Relaxed surfaces of Co (Im-3m)

Miller indices refer to the conventional cell with roughly a = 2.8 Å. A slab's termination, or an adsorbate's site, needn't be the most stable one. Unless it was free, the lattice is the bulk crystal's, which may come from another functional.

A (110) slab (Co4, net moment 7.2 μB), relaxed in RPBE with the first 2 atoms held:
4
Lattice="2.4586 0 0 -0.8195 2.318 0 0 0 20.0424" pbc="T T F"
Co 0 0 5.818
Co 0.82 1.159 7.767
Co 0 0 9.804
Co 0.82 1.159 11.751

A (110) slab with H added as an adsorbate (Co16H, net moment 29.1 μB), relaxed in RPBE with the first 8 atoms held:
17
Lattice="4.9173 0 0 -1.6391 4.636 0 0 0 20.0424" pbc="T T F"
Co 0 0 5.818
Co 2.459 0 5.818
Co -0.82 2.318 5.818
Co 1.639 2.318 5.818
Co 0.82 1.159 7.767
Co 3.278 1.159 7.767
Co 0 3.477 7.767
Co 2.459 3.477 7.767
Co 2.45 0.006 9.747
Co 4.905 0.001 9.802
Co -0.815 2.315 9.846
Co 1.634 2.33 9.802
Co 2.493 3.453 11.745
Co 3.24 1.114 11.764
Co 0.77 1.194 11.775
Co 0.03 3.528 11.764
H 1.951 0.359 12.742

A (110) slab with H added as an adsorbate (Co16H, net moment 29 μB), relaxed in RPBE with the first 8 atoms held:
17
Lattice="4.9173 0 0 -1.6391 4.636 0 0 0 20.0424" pbc="T T F"
Co 0 0 5.818
Co 2.459 0 5.818
Co -0.82 2.318 5.818
Co 1.639 2.318 5.818
Co 0.82 1.159 7.767
Co 3.278 1.159 7.767
Co 0 3.477 7.767
Co 2.459 3.477 7.767
Co 2.457 0.021 9.768
Co 1.632 2.349 9.827
Co 4.105 2.287 9.827
Co 3.28 4.615 9.768
Co 3.238 1.147 11.746
Co 2.499 3.489 11.746
Co 0.781 1.146 11.758
Co 0.039 3.49 11.758
H 1.229 0 12.908

A (110) slab (Co16, net moment 28.8 μB), relaxed in RPBE with the first 8 atoms held:
16
Lattice="4.9173 0 0 -1.6391 4.636 0 0 0 20.0424" pbc="T T F"
Co 0 0 5.818
Co 2.459 0 5.818
Co -0.82 2.318 5.818
Co 1.639 2.318 5.818
Co 0.82 1.159 7.767
Co 3.278 1.159 7.767
Co 0 3.477 7.767
Co 2.459 3.477 7.767
Co 2.112 0.245 9.771
Co 4.568 0.252 9.77
Co 1.285 2.563 9.77
Co 3.746 2.567 9.768
Co 0.722 1.228 11.703
Co 3.182 1.228 11.698
Co -0.097 3.544 11.698
Co 2.362 3.545 11.7
